Relaxed crystal structures

Sc7Ge2B10Bi (P3m1), relaxed in r2SCAN:
{"group": "P3m1", "cell": {"a": 3.175, "c": 29.682}, "sites": [["Ge", "1b", "1/3", "2/3", 0], ["Ge", "1b", "1/3", "2/3", 0.5009], ["Bi", "1b", "1/3", "2/3", 0.6032], ["Sc", "1a", 0, 0, 0.0748], ["Sc", "1a", 0, 0, 0.1917], ["Sc", "1a", 0, 0, 0.3098], ["Sc", "1a", 0, 0, 0.4271], ["Sc", "1a", 0, 0, 0.6922], ["Sc", "1a", 0, 0, 0.8083], ["Sc", "1a", 0, 0, 0.9248], ["B", "1b", "1/3", "2/3", 0.1319], ["B", "1c", "2/3", "1/3", 0.1314], ["B", "1b", "1/3", "2/3", 0.2506], ["B", "1c", "2/3", "1/3", 0.2506], ["B", "1b", "1/3", "2/3", 0.3694], ["B", "1c", "2/3", "1/3", 0.3695], ["B", "1b", "1/3", "2/3", 0.7486], ["B", "1c", "2/3", "1/3", 0.7481], ["B", "1b", "1/3", "2/3", 0.8677], ["B", "1c", "2/3", "1/3", 0.8683]]}

Sc7In2B10Sb (P3m1), relaxed in r2SCAN:
{"group": "P3m1", "cell": {"a": 3.184, "c": 30.373}, "sites": [["In", "1b", "1/3", "2/3", 0], ["In", "1b", "1/3", "2/3", 0.51], ["Sb", "1b", "1/3", "2/3", 0.6084], ["Sc", "1a", 0, 0, 0.0846], ["Sc", "1a", 0, 0, 0.1986], ["Sc", "1a", 0, 0, 0.3138], ["Sc", "1a", 0, 0, 0.4276], ["Sc", "1a", 0, 0, 0.6881], ["Sc", "1a", 0, 0, 0.8015], ["Sc", "1a", 0, 0, 0.9153], ["B", "1b", "1/3", "2/3", 0.1398], ["B", "1c", "2/3", "1/3", 0.1395], ["B", "1b", "1/3", "2/3", 0.2559], ["B", "1c", "2/3", "1/3", 0.2559], ["B", "1b", "1/3", "2/3", 0.3722], ["B", "1c", "2/3", "1/3", 0.3722], ["B", "1b", "1/3", "2/3", 0.7437], ["B", "1c", "2/3", "1/3", 0.7432], ["B", "1b", "1/3", "2/3", 0.86], ["B", "1c", "2/3", "1/3", 0.8604]]}

Sc7In2B10Bi (P3m1), relaxed in r2SCAN:
{"group": "P3m1", "cell": {"a": 3.189, "c": 30.888}, "sites": [["In", "1b", "1/3", "2/3", 0], ["In", "1b", "1/3", "2/3", 0.5036], ["Bi", "1b", "1/3", "2/3", 0.6091], ["Sc", "1a", 0, 0, 0.0835], ["Sc", "1a", 0, 0, 0.1955], ["Sc", "1a", 0, 0, 0.3086], ["Sc", "1a", 0, 0, 0.4209], ["Sc", "1a", 0, 0, 0.6933], ["Sc", "1a", 0, 0, 0.8047], ["Sc", "1a", 0, 0, 0.9164], ["B", "1b", "1/3", "2/3", 0.1377], ["B", "1c", "2/3", "1/3", 0.1374], ["B", "1b", "1/3", "2/3", 0.2519], ["B", "1c", "2/3", "1/3", 0.2518], ["B", "1b", "1/3", "2/3", 0.3661], ["B", "1c", "2/3", "1/3", 0.3662], ["B", "1b", "1/3", "2/3", 0.7476], ["B", "1c", "2/3", "1/3", 0.7472], ["B", "1b", "1/3", "2/3", 0.8621], ["B", "1c", "2/3", "1/3", 0.8625]]}
